Relaxed surfaces of HfPb2O6 (Pbcn)

Miller indices refer to the conventional cell with roughly a = 5.0 Å, b = 17.6 Å, c = 5.4 Å. A slab's termination, or an adsorbate's site, needn't be the most stable one. Unless it was free, the lattice is the bulk crystal's, which may come from another functional.

A (131) slab (16 Hf, 96 O and 32 Pb atoms), relaxed in r2SCAN+rVV10:
144
Lattice="7.3157 0 0 2.882 20.7434 0 0 0 27.8563" pbc="T T F"
O 2.767 19.216 7.919
O 6.805 18.314 7.973
O 3.886 18.433 8.028
O 4.637 3.908 8.069
O 3.595 11.472 8.229
O 8.017 11.291 8.372
O 9.032 15.943 8.351
O 5.716 9.114 8.542
O 2.36 1.952 8.569
Pb 5.805 5.705 8.567
O 7.768 7.091 8.902
O 5.75 15.567 8.89
O 6.397 1.638 8.956
Hf 4.304 2.314 9.048
Pb 7.715 9.35 9.046
O 4.408 0.156 9.126
O 2.547 8.806 9.068
Pb 3.652 16.225 9.063
Pb 5.6 19.585 9.104
Hf 2.126 12.427 9.157
O 3.605 13.992 9.241
Hf 4.182 10.009 9.41
Pb 7.462 16.886 9.377
Pb 0.761 2.84 9.528
Hf 9.254 20.308 9.479
Pb 2.314 6.641 9.628
Pb 5.649 13.461 9.593
O 7.772 13.614 9.935
O 4.37 6.683 9.96
O 3.938 20.514 10.033
O 2.228 4.489 10.057
O 8.94 18.434 10.221
O 6.657 4.312 10.267
O 5.534 11.47 10.3
O 2.631 11.22 10.612
O 5.995 18.113 10.627
O 4.219 2.558 11.027
O 7.484 9.491 11.204
O 3.605 16.425 11.186
O 4.607 9.369 11.433
O 7.911 16.214 11.44
O 6.32 0.154 11.511
O 1.281 2.235 11.504
O 2.237 7.207 11.689
O 5.624 14.047 11.671
Hf 1 0.321 12.132
Pb 2.722 3.832 12.09
O 6.514 6.807 12.123
Pb 4.406 7.379 12.104
O 2.499 13.642 12.127
Pb 7.733 14.218 12.124
O 5.895 20.52 12.123
Hf 6.028 10.768 12.194
Pb 9.43 17.708 12.165
Pb 6.376 4.603 12.411
O 4.308 5.182 12.471
O 7.61 12.037 12.547
Pb 4.656 1.072 12.554
Hf 7.999 8.133 12.639
Hf 5.812 18.385 12.609
O 3.819 18.986 12.556
Pb 2.416 11.482 12.687
Pb 4.045 14.965 12.723
O 6.181 2.584 13.145
O 1.105 4.779 13.059
O 4.504 11.656 13.237
O 7.801 18.601 13.177
O 2.17 9.494 13.349
O 5.51 16.523 13.357
O 3.225 2.386 13.616
O 6.547 9.346 13.63
O 2.581 16.27 13.732
O 0.819 0.623 14.125
O 4.167 7.546 14.226
O 7.49 14.507 14.241
O 5.205 0.37 14.499
O 1.229 7.399 14.507
O 6.211 5.236 14.619
O 4.534 14.309 14.711
O 5.796 19.035 14.679
O 2.294 12.114 14.798
Pb 6.67 1.928 15.133
Pb 0.983 5.411 15.169
Hf 2.716 8.76 15.217
Hf 7.785 19.251 15.248
O 3.105 4.856 15.309
Pb 6.059 15.821 15.302
O 9.778 18.65 15.3
O 6.407 11.711 15.385
Pb 4.339 12.29 15.445
Pb 2.982 2.675 15.732
O 0.9 3.251 15.73
Hf 4.687 6.125 15.662
O 4.201 10.086 15.734
Hf 2.399 16.572 15.724
O 7.702 17.116 15.733
Pb 4.167 19.928 15.692
Pb 6.309 9.513 15.753
Pb 7.993 13.061 15.766
O 5.091 2.846 16.185
O 8.478 9.686 16.168
O 4.395 16.739 16.345
O 2.804 0.679 16.416
O 6.108 7.524 16.423
O 2.118 14.657 16.353
O 7.11 0.468 16.67
O 3.231 7.402 16.652
O 6.496 14.334 16.829
O 8.084 5.673 17.245
O 7.602 19.523 17.229
O 5.181 5.422 17.556
O 4.058 12.58 17.59
O 4.657 19.202 17.635
O 8.487 12.404 17.799
O 9.659 17.122 17.824
O 2.943 3.279 17.921
O 6.345 10.209 17.897
Pb 8.401 10.252 18.228
Pb 5.066 3.431 18.263
Pb 2.638 14.053 18.328
Hf 6.533 6.884 18.446
Hf 4.343 17.328 18.378
Pb 3.253 0.007 18.479
O 7.11 2.901 18.615
Hf 1.274 4.465 18.699
O 6.307 16.736 18.73
Pb 7.063 0.667 18.793
Pb 3 7.543 18.81
O 8.168 8.087 18.789
Hf 6.411 14.579 18.808
Pb 7.997 18.051 18.752
O 4.318 15.255 18.9
O 4.965 1.326 18.966
O 2.947 9.801 18.954
O 4.999 7.779 19.314
Pb 4.91 11.187 19.289
O 8.355 14.94 19.287
O 1.683 0.949 19.505
O 2.698 5.602 19.485
O 7.12 5.421 19.627
O 6.078 12.984 19.787
O 9.711 19.203 19.828
O 3.514 18.42 19.937
O 6.792 19.322 19.883

A (130) slab (12 Hf, 72 O and 24 Pb atoms), relaxed in r2SCAN+rVV10:
108
Lattice="5.3527 0 0 0 23.1146 0 0 0 25.2259" pbc="T T F"
O 0.307 2.13 7.485
O 2.37 13.687 7.485
O 2.389 6.147 7.551
O 0.287 17.704 7.551
O 0.318 9.84 7.7
O 2.358 21.397 7.7
Pb 4.07 1.105 8.249
O 3.043 3.092 8.16
Pb 3.959 12.662 8.249
O 4.986 14.65 8.16
Pb 3.938 5.037 8.28
O 4.967 7.019 8.279
O 3.073 10.701 8.266
Pb 4.092 16.594 8.28
O 3.062 18.577 8.279
O 4.956 22.258 8.266
Hf 4.147 8.867 8.388
Hf 3.882 20.424 8.388
O 2.264 0.638 9.182
O 0.382 4.586 9.239
O 0.412 12.195 9.182
O 2.294 16.143 9.239
Pb 1.312 2.663 9.345
O 2.311 8.487 9.33
Hf 1.344 10.345 9.343
Pb 1.364 14.22 9.345
O 0.365 20.044 9.33
Hf 1.332 21.903 9.343
Pb 1.375 6.586 9.441
Pb 1.301 18.143 9.441
O 4.993 9.3 10.121
O 3.036 20.858 10.121
O 4.985 1.568 10.151
O 3.093 5.496 10.218
O 3.044 13.125 10.151
O 4.936 17.054 10.218
O 2.263 2.856 11.263
O 2.224 10.517 11.282
O 0.414 14.413 11.263
O 0.452 22.074 11.282
O 0.389 6.675 11.364
O 2.288 18.233 11.364
Pb 4.017 1.834 12.014
Hf 4.031 5.695 12.009
Pb 3.978 9.496 12.012
O 4.939 11.479 12.037
Pb 4.012 13.391 12.014
Hf 3.998 17.253 12.009
Pb 4.052 21.053 12.012
O 3.09 23.036 12.037
O 4.918 3.868 12.134
O 3.054 7.599 12.142
O 3.111 15.426 12.134
O 4.975 19.156 12.142
O 2.299 5.312 13.084
O 0.435 9.042 13.092
O 0.377 16.869 13.084
O 2.242 20.599 13.092
O 0.413 1.431 13.189
Pb 1.375 3.415 13.214
Hf 1.322 7.215 13.217
Pb 1.336 11.076 13.211
O 2.263 12.989 13.189
Pb 1.301 14.972 13.214
Hf 1.355 18.772 13.217
Pb 1.341 22.634 13.211
O 3.128 2.394 13.944
O 4.964 6.235 13.862
O 4.901 13.951 13.944
O 3.065 17.792 13.862
O 3.09 10.054 13.963
O 4.939 21.611 13.963
O 2.259 7.414 15.008
O 0.417 18.971 15.008
O 0.359 3.61 15.105
O 0.368 11.342 15.075
O 2.317 15.167 15.105
O 2.308 22.9 15.075
Pb 3.977 6.325 15.785
Pb 4.052 17.882 15.785
Hf 4.009 2.565 15.883
O 3.042 4.423 15.896
Pb 4.04 10.247 15.881
Hf 4.02 14.122 15.883
O 4.987 15.981 15.896
Pb 3.989 21.804 15.881
O 4.941 0.715 16.044
O 4.97 8.324 15.987
O 3.088 12.273 16.044
O 3.059 19.882 15.987
Hf 1.206 4.043 16.838
Hf 1.47 15.6 16.838
O 0.385 5.891 16.947
Pb 1.415 7.873 16.946
O 2.291 17.448 16.947
Pb 1.261 19.431 16.946
Pb 1.394 0.248 16.977
O 2.28 2.209 16.96
Pb 1.282 11.806 16.977
O 0.396 13.767 16.96
O 2.309 9.818 17.066
O 0.367 21.375 17.066
O 5.034 3.071 17.526
O 2.995 14.628 17.526
O 2.964 6.763 17.675
O 5.046 10.78 17.741
O 5.065 18.321 17.675
O 2.983 22.337 17.741

A (010) slab (4 Hf, 24 O and 8 Pb atoms), relaxed in r2SCAN+rVV10 with the first 17 atoms held:
36
Lattice="4.9868 0 0 0 5.3527 0 0 0 31.4242" pbc="T T F"
O 3.658 0.433 12.064
O 1.329 2.243 12.064
O 3.672 3.071 13.26
O 1.315 4.958 13.26
Pb 2.493 1.338 13.738
Pb 0 4.015 14.636
O 3.808 0.395 15.114
O 1.179 2.281 15.114
O 3.822 3.11 16.31
O 1.165 4.919 16.31
Pb 0 1.338 16.758
Hf 2.493 4.015 17.562
O 3.59 0.364 18.037
O 1.397 2.312 18.037
O 3.59 3.041 19.148
O 1.397 4.989 19.148
Hf 2.493 1.338 19.622
O 3.739 2.9 7.517
O 1.248 5.129 7.517
Pb 2.493 1.338 8.045
Hf 0 4.015 8.711
O 3.876 0.315 9.25
O 1.111 2.361 9.25
O 3.895 3.04 10.338
O 1.091 4.989 10.338
Hf 0 1.338 10.825
Pb 2.493 4.015 11.608
Pb 0 4.015 20.412
O 3.819 0.412 20.875
O 1.168 2.264 20.875
O 3.796 3.005 22.036
O 1.19 5.024 22.036
Pb 0 1.338 22.598
Pb 2.493 4.015 23.338
O 3.728 0.192 23.969
O 1.258 2.484 23.969

A (111) slab (12 Hf, 72 O and 24 Pb atoms), relaxed in r2SCAN+rVV10 with the first 44 atoms held:
108
Lattice="7.3157 0 0 3.3993 17.994 0 0 0 26.1188" pbc="T T F"
O 4.622 3.112 11.073
O 7.664 6.211 11.149
Pb 6.078 4.799 11.182
Pb 7.778 13.796 11.182
Pb 2.42 5.678 11.364
O 2.534 13.263 11.397
Pb 4.12 14.675 11.364
O 5.576 16.362 11.473
O 4.492 6.081 11.773
O 2.385 1.171 11.928
O 7.538 9.036 11.918
O 9.98 16.267 11.934
O 4.618 8.98 12.189
O 7.646 11.859 12.281
Hf 4.378 1.564 12.375
Hf 6.078 10.561 12.375
Pb 0.721 2.351 12.538
Pb 2.42 11.348 12.538
O 6.371 1.026 12.63
O 2.214 4.005 12.656
O 4.51 11.715 12.977
O 7.572 14.818 13.032
O 6.543 3.916 13.087
O 2.288 7.019 13.142
O 4.584 14.729 13.462
O 7.743 17.708 13.489
Pb 4.378 7.385 13.581
Pb 6.078 16.382 13.581
Hf 8.036 8.173 13.744
Hf 9.736 17.17 13.744
O 6.468 6.875 13.838
O 2.181 9.754 13.93
O 4.135 2.467 14.185
O 6.576 9.698 14.201
O 4.413 17.563 14.191
O 9.622 12.652 14.346
O 1.223 2.372 14.646
O 4.265 5.471 14.721
Pb 2.679 4.059 14.755
Pb 4.378 13.056 14.755
Pb 6.337 4.938 14.937
Pb 8.036 13.935 14.937
O 6.45 12.523 14.97
O 9.492 15.622 15.046
O 3.753 4.387 7.151
O 0.676 3.579 7.419
Pb 5.723 6.259 7.603
Pb 1.947 5.164 7.74
O 7.961 6.714 7.984
O 3.529 9.56 8.419
O 3.929 12.294 8.428
O 5.807 1.766 8.459
O 8.011 9.796 8.695
O 2.496 1.669 8.949
Hf 7.69 2.277 8.865
Pb 4.202 3.037 8.915
Hf 2.3 11.009 8.893
Pb 5.84 12.021 9.041
O 5.736 4.675 9.102
O 6.702 16.34 9.071
O 7.883 12.466 9.171
O 5.718 7.677 9.403
O 7.815 15.622 9.43
O 3.442 15.391 9.48
O 0.522 0.298 9.641
O 2.614 4.504 9.637
Pb 7.791 8.118 9.917
Pb 9.541 17.035 9.999
Hf 4.19 8.801 10.124
O 2.578 7.519 10.17
Hf 5.91 17.92 10.172
O 5.599 10.412 10.364
O 4.482 0.259 10.634
O 7.557 3.156 10.624
O 2.728 10.405 10.693
O 5.721 13.396 10.71
O 1.077 5.338 15.409
O 4.071 8.329 15.426
O 6.233 0.481 15.485
O 6.557 15.578 15.494
O 8.515 8.322 15.754
Hf 0.888 0.814 15.947
O 4.221 11.215 15.948
Hf 2.608 9.933 15.995
Pb 4.573 1.699 16.12
Pb 6.323 10.616 16.202
O 2.877 0.441 16.478
O 4.184 14.23 16.482
O 3.357 3.343 16.639
O 6.299 3.111 16.689
O 8.396 11.056 16.716
O 6.231 6.268 16.948
O 7.412 2.394 17.048
O 8.379 14.059 17.016
Pb 8.274 6.713 17.078
Hf 4.499 7.725 17.225
Pb 9.912 15.697 17.204
O 4.302 17.065 17.17
Hf 6.424 16.457 17.253
O 6.103 8.938 17.424
O 2.87 6.44 17.69
O 3.269 9.174 17.7
O 8.307 16.968 17.66
O 6.153 12.02 18.135
Pb 4.852 13.57 18.379
Pb 8.392 12.475 18.516
O 6.123 15.155 18.7
O 3.045 14.347 18.968

A (131) slab (16 Hf, 96 O and 32 Pb atoms), relaxed in r2SCAN+rVV10:
144
Lattice="7.3157 0 0 2.882 20.7434 0 0 0 26.9384" pbc="T T F"
O 3.155 10.29 7.514
O 4.36 3.26 7.737
O 6.511 17.182 7.724
O 7.488 10.017 7.887
O 3.678 17.123 7.94
O 1.983 1.04 7.981
O 7.606 3.97 7.974
O 5.304 7.83 8.013
O 8.67 14.965 7.988
O 6.009 0.699 8.488
O 1.775 7.38 8.455
Pb 1.635 11.366 8.521
O 5.433 14.479 8.509
Pb 3.319 15.181 8.58
Pb 3.926 1.397 8.665
Pb 5.579 4.645 8.72
Hf 7.125 8.254 8.675
O 3.215 12.909 8.677
Hf 5.159 18.239 8.691
O 6.708 19.789 8.711
Pb 3.564 8.677 8.806
Hf 7.11 15.735 8.906
Pb 0.398 2.022 8.973
Hf 1.637 5.321 9.124
Pb 5.235 12.344 9.091
Pb 8.71 19.258 9.114
O 7.033 6.119 9.173
O 7.375 12.594 9.393
O 3.748 5.566 9.493
O 3.482 19.399 9.46
O 5.153 10.305 9.614
O 8.477 17.22 9.78
O 1.913 3.427 9.873
O 2.182 10.016 10.09
O 5.598 16.956 10.109
O 6.14 3.164 10.186
O 7.054 8.457 10.656
O 3.112 15.259 10.725
O 3.78 1.5 10.786
O 4.11 8.032 10.873
O 7.528 15.131 10.938
O 0.758 1.235 11.016
O 1.741 5.936 11.076
O 5.146 12.997 11.15
O 8.633 19.793 11.202
Hf 3.796 6.149 11.558
Pb 5.465 9.645 11.632
O 5.491 19.391 11.593
O 5.792 5.575 11.695
O 2.042 12.591 11.709
Pb 7.271 13.179 11.675
Hf 8.983 16.537 11.672
Pb 3.415 19.994 11.669
Pb 2.188 2.717 11.847
O 3.246 17.801 12.026
O 3.825 4.062 12.13
Pb 7.412 6.883 12.106
Pb 1.812 10.384 12.109
O 7.076 11.019 12.052
Hf 5.811 3.426 12.163
Hf 3.578 13.866 12.159
Pb 5.344 17.224 12.179
Pb 7.033 20.735 12.233
O 7.8 3.651 12.715
O 1.657 8.357 12.742
O 3.904 10.597 12.664
O 7.449 17.421 12.702
O 5.634 1.541 12.896
O 5.071 15.248 12.882
O 2.143 15.111 13.128
O 5.97 8.201 13.157
O 2.703 1.258 13.348
O 3.578 6.444 13.59
O 7.021 13.334 13.811
O 3.194 20.244 13.781
O 7.963 6.161 14.042
O 4.092 13.197 14.056
O 5.797 4.051 14.224
O 1.714 11.024 14.236
O 7.506 20.088 14.197
O 5.259 17.848 14.274
Pb 2.13 7.71 14.705
Pb 6.185 0.818 14.833
O 2.456 3.64 14.808
Hf 7.786 4.276 14.775
Pb 3.819 11.221 14.76
Hf 5.586 14.579 14.779
Pb 7.351 18.061 14.829
O 5.917 10.644 14.913
O 9.403 17.426 14.886
Pb 4.093 4.984 15.092
O 0.49 2.127 15.244
O 7.121 15.854 15.229
Pb 5.748 8.451 15.27
O 3.672 9.054 15.346
Hf 7.497 11.908 15.267
Pb 9.208 15.266 15.264
Pb 3.698 18.8 15.306
Hf 2.485 1.553 15.381
O 7.846 8.652 15.737
O 4.017 15.448 15.789
O 4.541 1.765 15.862
O 5.523 6.466 15.923
O 8.951 13.314 16
O 5.053 20.413 16.066
O 2.501 6.201 16.153
O 6.052 13.186 16.214
O 9.425 19.988 16.282
O 7.457 4.537 16.753
O 3.565 11.489 16.829
O 6.981 18.429 16.848
O 4.369 4.275 17.066
O 8.002 11.225 17.159
O 4.01 18.14 17.324
O 2.533 2.136 17.445
O 5.682 9.046 17.479
O 9.104 15.851 17.545
O 6.564 1.583 17.765
Hf 4.644 2.38 17.815
Pb 7.769 9.187 17.825
Pb 3.928 16.101 17.847
Pb 5.884 5.68 17.966
Hf 2.053 12.71 18.032
Pb 5.599 19.768 18.133
Pb 0.702 3.057 18.218
O 2.455 8.656 18.227
Hf 4.005 10.206 18.248
Pb 2.356 6.305 18.273
O 5.948 15.536 18.262
Hf 9.354 20.191 18.263
Pb 5.844 13.264 18.359
O 3.731 13.966 18.429
Pb 7.528 17.079 18.418
O 4.507 0.322 18.483
O 7.588 7.002 18.451
O 3.86 20.615 18.925
O 5.991 3.732 18.965
O 4.298 6.662 18.958
O 5.485 11.322 18.999
O 7.809 13.48 18.951
O 8.991 18.428 19.052
O 1.921 4.442 19.202
O 2.652 11.263 19.215
O 6.009 18.155 19.425

A (010) slab (4 Hf, 24 O and 8 Pb atoms), relaxed in r2SCAN+rVV10:
36
Lattice="4.9868 0 0 0 5.3527 0 0 0 31.7224" pbc="T T F"
O 3.95 0.341 7.668
O 1.037 2.335 7.668
Pb 0 4.015 7.659
O 3.756 3.084 9.185
O 1.231 4.945 9.185
Pb 0 1.338 9.452
Hf 2.493 4.015 10.481
O 3.605 0.385 10.821
O 1.382 2.291 10.821
O 3.584 3.056 12.032
O 1.403 4.973 12.032
Hf 2.493 1.338 12.42
Pb 0 4.015 13.314
O 3.819 0.445 13.699
O 1.168 2.231 13.699
O 3.818 3.084 14.957
O 1.169 4.945 14.957
Pb 0 1.338 15.383
Pb 2.493 4.015 16.34
O 3.662 0.408 16.765
O 1.324 2.268 16.765
O 3.662 3.121 18.024
O 1.325 4.908 18.024
Pb 2.493 1.338 18.408
Hf 0 4.015 19.303
O 3.896 0.38 19.69
O 1.09 2.297 19.69
O 3.875 3.062 20.902
O 1.111 4.967 20.902
Hf 0 1.338 21.242
Pb 2.493 4.015 22.27
O 3.724 0.408 22.537
O 1.263 2.268 22.537
Pb 2.493 1.338 24.063
O 3.53 3.017 24.054
O 1.456 5.012 24.054

A (010) slab (8 Hf, 48 O and 16 Pb atoms), relaxed in r2SCAN+rVV10 with the first 40 atoms held:
72
Lattice="4.9868 0 0 0 5.3527 0 0 0 49.0445" pbc="T T F"
O 3.808 0.395 15.114
O 1.179 2.281 15.114
O 3.822 3.11 16.31
O 1.165 4.919 16.31
Pb 0 1.338 16.758
Hf 2.493 4.015 17.562
O 3.59 0.364 18.037
O 1.397 2.312 18.037
O 3.59 3.041 19.148
O 1.397 4.989 19.148
Hf 2.493 1.338 19.622
Pb 0 4.015 20.427
O 3.822 0.433 20.874
O 1.165 2.243 20.874
O 3.808 3.071 22.07
O 1.179 4.958 22.07
Pb 0 1.338 22.548
Pb 2.493 4.015 23.446
O 3.672 0.395 23.924
O 1.315 2.281 23.924
O 3.658 3.11 25.12
O 1.329 4.919 25.12
Pb 2.493 1.338 25.568
Hf 0 4.015 26.372
O 3.89 0.364 26.847
O 1.096 2.312 26.847
O 3.89 3.041 27.958
O 1.096 4.989 27.958
Hf 0 1.338 28.433
Pb 2.493 4.015 29.237
O 3.658 0.433 29.684
O 1.329 2.243 29.684
O 3.672 3.071 30.88
O 1.315 4.958 30.88
Pb 2.493 1.338 31.358
Pb 0 4.015 32.256
O 3.808 0.395 32.734
O 1.179 2.281 32.734
O 3.822 3.11 33.93
O 1.165 4.919 33.93
O 3.739 2.9 7.517
O 1.247 5.129 7.517
Pb 2.493 1.338 8.045
Hf 0 4.015 8.712
O 3.876 0.315 9.25
O 1.11 2.361 9.25
O 3.896 3.041 10.338
O 1.091 4.988 10.338
Hf 0 1.338 10.825
Pb 2.493 4.015 11.607
O 3.657 0.44 12.066
O 1.329 2.237 12.066
O 3.67 3.074 13.258
O 1.317 4.955 13.258
Pb 2.493 1.338 13.74
Pb 0 4.015 14.634
Pb 0 1.338 34.383
Hf 2.493 4.015 35.177
O 3.592 0.362 35.664
O 1.395 2.314 35.664
O 3.586 3.032 36.76
O 1.4 4.997 36.76
Hf 2.493 1.338 37.263
Pb 0 4.015 38.018
O 3.821 0.406 38.502
O 1.166 2.27 38.502
O 3.792 2.998 39.644
O 1.195 5.031 39.644
Pb 0 1.338 40.223
Pb 2.493 4.015 40.945
O 3.731 0.188 41.588
O 1.256 2.489 41.588
